Relaxed point defects in B13N12C3 (P-6)

Each is one defect in a periodic cell, named by the atoms that it adds and removes. Nearby atoms may have rearranged, and its site needn't be the most stable one. Unless it was free, the lattice is the bulk crystal's, which may come from another functional.

One N vacancy (B78C18N71, net moment 0.5 μB), relaxed in r2SCAN:
167
Lattice="-9.9726 -5.7577 0 9.9726 -5.7577 0 0 0 13.9001" pbc="T T T"
N -0.849 -10.429 0
B 0.573 -10.186 0
B -3.279 -9.602 0
C -1.776 -9.392 0
C 1.087 -8.768 0
C -4.232 -8.407 0
C 2.42 -8.437 0
C -1.394 -8.076 0
C 5.261 -8.123 0
B -6.58 -7.675 0
B 0.048 -7.703 0
N -3.797 -7.057 0
N 2.862 -7.122 0
B -2.365 -6.926 0
B 4.278 -6.921 0
C 0.443 -6.265 0
C 7.089 -6.265 0
C -6.165 -6.226 0
B 1.938 -5.993 0
B 8.575 -6.004 0
B -4.684 -5.924 0
N -8.518 -5.576 0
N -1.883 -5.567 0
N 4.785 -5.57 0
C -7.171 -5.284 0
C -0.498 -5.268 0
C 6.143 -5.273 0
N 2.482 -4.663 0
B -2.767 -4.469 0
B 3.907 -4.424 0
B -6.621 -3.881 0
B 0.046 -3.862 0
C -5.148 -3.614 0
C 1.556 -3.62 0
C -2.284 -3.042 0
C 4.421 -2.992 0
C -0.936 -2.702 0
C 1.943 -2.302 0
B -3.274 -1.938 0
N -0.495 -1.377 0
B 0.939 -1.178 0
B -0.975 -10.405 3.513
N 0.45 -10.131 3.51
B 3.299 -9.582 3.524
N -1.925 -9.309 3.523
B 0.925 -8.759 3.516
N -4.299 -8.486 3.523
N 2.349 -8.486 3.525
B -1.449 -7.939 3.514
B 5.199 -7.939 3.515
N -0.025 -7.663 3.521
N 6.623 -7.664 3.511
B -3.825 -7.116 3.512
B 2.823 -7.116 3.514
N -2.4 -6.841 3.505
N 4.249 -6.841 3.507
B -6.2 -6.293 3.512
B 0.449 -6.293 3.514
B 7.098 -6.292 3.51
N -4.774 -6.018 3.507
N 1.874 -6.018 3.508
N 8.522 -6.018 3.507
B -8.573 -5.47 3.512
B -1.924 -5.47 3.509
B 4.724 -5.47 3.511
N -7.149 -5.196 3.518
N -0.501 -5.196 3.519
N 6.148 -5.196 3.518
B -4.3 -4.647 3.511
B 2.349 -4.647 3.511
N -2.875 -4.373 3.501
N 3.774 -4.373 3.507
B -0.025 -3.825 3.519
B 6.623 -3.825 3.523
N -5.249 -3.551 3.526
N 1.399 -3.551 3.52
B -2.399 -3.002 3.508
B 4.249 -3.002 3.514
N -0.975 -2.728 3.517
B 1.875 -2.181 3.512
N 3.299 -1.906 3.517
B -0.5 -1.358 3.51
N 0.924 -1.084 3.506
N -0.975 -10.405 6.95
B 0.45 -10.131 6.95
N 3.299 -9.583 6.95
B -1.925 -9.309 6.95
N 0.924 -8.76 6.95
B -4.299 -8.486 6.95
B 2.349 -8.486 6.95
N -1.45 -7.938 6.95
N 5.198 -7.938 6.95
B -0.025 -7.664 6.95
B 6.623 -7.664 6.95
N -3.824 -7.115 6.95
N 2.824 -7.115 6.95
B -2.4 -6.841 6.95
B 4.249 -6.841 6.95
N -6.199 -6.293 6.95
N 0.45 -6.293 6.95
N 7.098 -6.293 6.95
B -4.774 -6.019 6.95
B 1.874 -6.019 6.95
B 8.523 -6.019 6.95
N -8.573 -5.47 6.95
N -1.925 -5.47 6.95
N 4.724 -5.47 6.95
B -7.149 -5.196 6.95
B -0.5 -5.196 6.95
B 6.148 -5.196 6.95
N -4.299 -4.648 6.95
N 2.349 -4.648 6.95
B -2.875 -4.374 6.95
B 3.774 -4.373 6.95
N -0.025 -3.825 6.95
N 6.623 -3.825 6.95
B -5.249 -3.551 6.95
B 1.399 -3.551 6.95
N -2.4 -3.003 6.95
N 4.249 -3.003 6.95
B -0.975 -2.729 6.95
N 1.874 -2.18 6.95
B 3.299 -1.906 6.95
N -0.5 -1.358 6.95
B 0.925 -1.084 6.95
B -0.975 -10.405 10.388
N 0.45 -10.131 10.39
B 3.299 -9.582 10.376
N -1.925 -9.309 10.378
B 0.925 -8.759 10.384
N -4.299 -8.486 10.378
N 2.349 -8.486 10.375
B -1.449 -7.939 10.386
B 5.199 -7.939 10.385
N -0.025 -7.663 10.379
N 6.623 -7.664 10.389
B -3.825 -7.116 10.389
B 2.823 -7.116 10.386
N -2.4 -6.841 10.396
N 4.249 -6.841 10.393
B -6.2 -6.293 10.388
B 0.449 -6.293 10.386
B 7.098 -6.292 10.39
N -4.774 -6.018 10.394
N 1.874 -6.018 10.392
N 8.522 -6.018 10.394
B -8.573 -5.47 10.389
B -1.924 -5.47 10.392
B 4.724 -5.47 10.389
N -7.149 -5.196 10.382
N -0.501 -5.196 10.381
N 6.148 -5.196 10.382
B -4.3 -4.647 10.389
B 2.349 -4.647 10.389
N -2.875 -4.373 10.4
N 3.774 -4.373 10.394
B -0.025 -3.825 10.381
B 6.623 -3.825 10.378
N -5.249 -3.551 10.374
N 1.399 -3.551 10.381
B -2.399 -3.002 10.393
B 4.249 -3.002 10.387
N -0.975 -2.728 10.384
B 1.875 -2.181 10.388
N 3.299 -1.906 10.383
B -0.5 -1.358 10.391
N 0.924 -1.084 10.394
